Relaxed structures from a DFT study of a Si dangling bond (backed by three N) near the interface of Si3N4 on the polar faces of Al0.25Ga0.75N

They can include metastable forms and reference structures, such as a clean host or a free molecule. Learned potentials proposed many of the starting structures, and made any amorphous part.

A reaction's end (Al20Ga55H22N146Si50, charge +1), relaxed in HSE06:
293
Lattice="11.4786 0 0 -0.4415 11.4701 0 -0.3003 -0.2072 23.7841" pbc="T T T"
H 7.302 10.313 0.018
N 10.199 1.204 0.468
N 0.04 6.637 0.526
N 9.175 4.413 0.678
N 6.993 1.982 0.789
N 3.835 2.72 0.825
N 0.753 3.525 0.833
N 6.09 5.029 0.764
N 2.125 8.904 0.846
N 10.566 9.686 0.828
N 4.306 11.081 0.77
N 1.638 0.42 0.946
N 3.102 5.81 0.948
N 8.307 7.375 0.922
N 5.246 8.045 0.915
N 7.474 10.422 1.005
Ga 8.741 2.499 1.252
Ga 10.142 7.864 1.34
Al 9.254 10.971 1.324
Ga 6.542 0.277 1.426
Ga 3.362 0.899 1.439
Al 0.409 1.68 1.358
Ga 5.69 3.189 1.402
Ga 10.955 4.874 1.399
Ga 7.834 5.577 1.449
Ga 1.793 7.055 1.377
Al 0.842 10.195 1.427
Ga 2.584 4.101 1.459
Al 4.761 6.273 1.458
Ga 3.902 9.333 1.5
Ga 6.988 8.634 1.551
N 9.23 10.94 3.237
N 0.361 1.759 3.271
N 8.794 2.518 3.252
N 10.966 4.85 3.307
N 10.105 7.844 3.294
N 0.864 10.08 3.331
N 6.53 0.207 3.369
N 3.496 0.959 3.381
N 5.665 3.323 3.355
N 2.578 4.058 3.402
N 7.828 5.549 3.367
N 4.827 6.33 3.374
N 1.735 7.115 3.369
N 3.9 9.324 3.421
N 6.951 8.615 3.455
Ga 1.69 0.45 3.922
Ga 10.102 1.244 3.944
Ga 7 2.014 3.933
Al 3.043 5.832 3.926
Ga 10.55 9.65 3.935
Ga 3.906 2.758 3.99
Ga 0.806 3.523 3.966
Ga 9.205 4.289 3.954
Al 6.09 5.058 3.977
Ga -0.03 6.61 3.995
Ga 8.333 7.344 3.982
Al 5.218 8.081 4.018
Al 2.141 8.857 4
Ga 7.456 10.437 3.974
Ga 4.347 11.146 4.037
N 3.002 5.845 5.85
N 1.698 0.463 5.892
N 10.101 1.229 5.894
N 6.991 1.959 5.902
N 3.898 2.752 5.93
N 0.778 3.545 5.92
N 9.255 4.301 5.901
N 6.11 5.044 5.861
N -0.028 6.56 5.943
N 8.339 7.361 5.916
N 5.196 8.13 5.895
N 2.167 8.853 5.9
N 10.539 9.652 5.884
N 7.426 10.456 5.923
N 4.372 11.131 5.986
Al 6.551 0.214 6.532
Ga 8.766 2.499 6.513
Ga 5.672 3.259 6.533
Ga 2.572 4.053 6.522
Al 10.986 4.802 6.524
Ga 7.877 5.558 6.499
Ga 4.777 6.321 6.516
Al 1.725 7.095 6.493
Ga 10.116 7.874 6.535
Ga 6.979 8.645 6.506
Al 3.898 9.365 6.524
Ga 0.836 10.148 6.549
Ga 9.214 10.918 6.543
Ga 3.456 0.966 6.564
Ga 0.389 1.739 6.558
N 6.541 0.215 8.437
N 10.995 4.79 8.421
N 7.831 5.553 8.435
N 1.73 7.095 8.383
N 3.927 9.328 8.415
N 3.427 1.001 8.526
N 0.422 1.7 8.529
N 8.762 2.502 8.455
N 5.636 3.283 8.492
N 2.615 4.008 8.483
N 4.83 6.315 8.476
N 10.109 7.91 8.477
N 6.95 8.625 8.451
N 0.851 10.192 8.523
N 9.216 10.915 8.496
Ga 9.202 4.309 9.027
Al 6.11 5.033 9.048
Ga -0.035 6.603 9.024
Ga 8.317 7.359 9.017
Al 5.227 8.089 9.029
Ga 10.092 1.236 9.106
Ga 6.985 1.998 9.088
Al 3.901 2.758 9.099
Ga 0.847 3.516 9.127
Ga 3.026 5.815 9.088
Ga 2.158 8.857 9.107
Ga 7.431 10.407 9.081
Ga 4.314 11.133 9.06
Al 1.723 0.455 9.167
Ga 10.564 9.693 9.186
N 6.131 5 10.944
N 8.345 7.38 10.929
N 5.216 8.083 10.921
N 3.906 2.764 11.001
N 9.198 4.311 10.954
N 2.969 5.842 11.038
N -0.016 6.642 10.951
N 7.435 10.408 11.047
N 4.268 11.045 11.004
N 1.695 0.454 11.098
N 10.073 1.295 11.052
N 7.042 1.977 11.062
N 0.824 3.498 11.127
N 2.182 8.805 11.079
N 10.562 9.754 11.21
Ga 10.971 4.864 11.517
Ga 6.47 0.164 11.584
Al 0.358 1.711 11.645
Al 8.789 2.576 11.575
Ga 5.674 3.227 11.617
Ga 7.863 5.616 11.575
Ga 4.786 6.268 11.554
Ga 10.101 7.901 11.599
Ga 6.986 8.595 11.563
Al 3.93 9.263 11.597
Ga 3.487 0.967 11.698
Al 1.672 7.071 11.672
Ga 9.136 11.026 11.741
Ga 2.608 4.058 11.773
Ga 0.946 10.117 11.857
H 0.236 1.516 13.226
H 3.769 1.137 13.293
N 6.093 0.005 13.418
N 8.941 2.943 13.387
N 10.796 5.198 13.45
N 8.075 5.763 13.496
N 5.016 6.094 13.457
N 9.987 7.813 13.499
N 6.977 8.275 13.459
N 1.391 7.151 13.55
N 4.058 8.678 13.563
N 5.574 3.133 13.725
N 2.958 4.275 13.655
N 9.017 0.005 13.808
N 1.576 9.827 13.817
H 6.546 3.377 13.941
H -0.016 4.534 13.866
Si 9.154 4.562 13.922
H 4.266 9.615 13.944
Si 8.392 7.402 13.996
Si 5.488 7.604 14.037
Si -0.217 6.837 14.102
Si 4.56 4.639 14.208
H 0.453 2.649 14.292
Si 2.382 8.343 14.311
Si 5.588 1.342 14.427
H 9.313 10.979 14.354
Si 6.952 11.197 14.479
Si 8.834 1.721 14.563
N 0.558 3.385 15.002
N 7.249 1.387 15.14
Si 2.176 3.901 15.111
Si 0.894 10.6 15.105
N 1.518 0.802 15.375
N 10.67 10.644 15.534
N 9.21 4.323 15.596
N 3.363 2.739 15.701
N 8.453 7.837 15.719
N 4.651 0.471 15.765
N 10.094 1.838 15.769
N 5.696 7.637 15.762
N 6.582 10.184 15.784
N -0.388 6.787 15.864
Si 10.621 3.456 16.01
N 4.722 4.822 15.952
N 2.805 8.043 16.012
Si -0.103 0.805 16.129
Si 3.015 1.177 16.135
H 9.102 5.136 16.184
N 1.958 5.255 16.243
Si 7.029 8.605 16.271
Si 9.814 7.599 16.73
Si 4.37 7.935 16.742
N 1.283 10.024 16.748
Si 4.524 3.327 16.834
Si 5.26 10.872 16.765
H 6.404 2.044 16.91
Si 3.45 5.387 17.048
Si 0.507 5.755 16.988
Si -0.364 10.2 17.15
H 6.932 6.087 17.287
Si 2.509 9.167 17.441
N 4.244 9.576 17.376
N 11.078 4.22 17.453
N 5.691 2.359 17.576
N 2.583 1.357 17.781
H 6.547 5.626 17.791
N 10.3 8.91 17.788
N -0.15 0.31 17.86
N 9.399 6.434 17.93
N 4.087 6.691 17.947
N 6.838 0.117 18.024
N 7.075 8.749 18
N 3.492 4.002 18.055
H 2.033 0.618 18.189
N 0.619 6.755 18.423
H 8.78 2.147 18.465
Si 7.363 10.362 18.721
Si 2.663 2.73 18.788
Si 8.089 6.004 18.823
Si 10.123 3.869 18.895
Si 5.897 1.274 19.001
N 9.659 2.21 18.969
N 8.367 4.421 19.224
Si 10.614 6.526 19.234
N 2.111 8.85 19.182
Si 10.367 0.681 19.277
N 8.969 10.671 19.347
Si 10.098 9.302 19.483
Si 6.467 8.156 19.562
Si 4.267 6.284 19.673
N 4.967 -0.061 19.802
N 1.287 3.034 19.816
Si 1.614 7.273 19.784
N 10.943 4.985 19.924
N 3.802 2.298 19.973
N 5.433 4.905 19.994
N 2.566 5.864 20.123
N 7.451 6.873 20.105
N 4.877 7.933 20.124
N 6.388 2.478 20.217
N 9.867 7.767 20.151
N 6.631 9.766 20.162
Si 7.099 4.027 20.32
N 2.128 0.322 20.353
N -0.036 9.881 20.438
Si 1.713 10.068 20.422
Si 1.137 4.659 20.476
Si 4.882 3.372 20.598
Si 3.762 0.737 20.652
Si 4.764 9.758 20.655
Si 1.121 1.601 20.906
N 10.982 0.934 20.995
H -0.394 10.692 20.957
H 0.15 8.226 21.333
N 0.678 7.355 21.37
Si 8.701 7.388 21.351
N 3.131 9.897 21.518
Si 7.247 10.11 21.765
N 8.366 0.284 22.018
N 7.347 4.319 22.036
N 0.771 4.832 22.18
N 9.539 6.032 22.203
N 8.186 8.754 22.164
N 5.522 10.159 22.245
N 4.064 0.947 22.325
N 4.503 3.654 22.251
H 7.569 0.825 22.369
Si 9.808 1.255 22.386
N 1.666 2.304 22.386
N 10.108 3.038 22.375
H 5.473 6.133 22.377
Si -0.166 6.24 22.5
Si 8.958 4.399 22.698
Si 5.758 4.748 22.802
Si 4.045 10.838 22.811
Si 3.419 2.418 22.892
Si 0.368 3.351 22.899
H 1.897 8.69 23.611
H 10.23 9.467 23.59
H 7.945 7.323 23.698
H 4.974 7.888 23.68
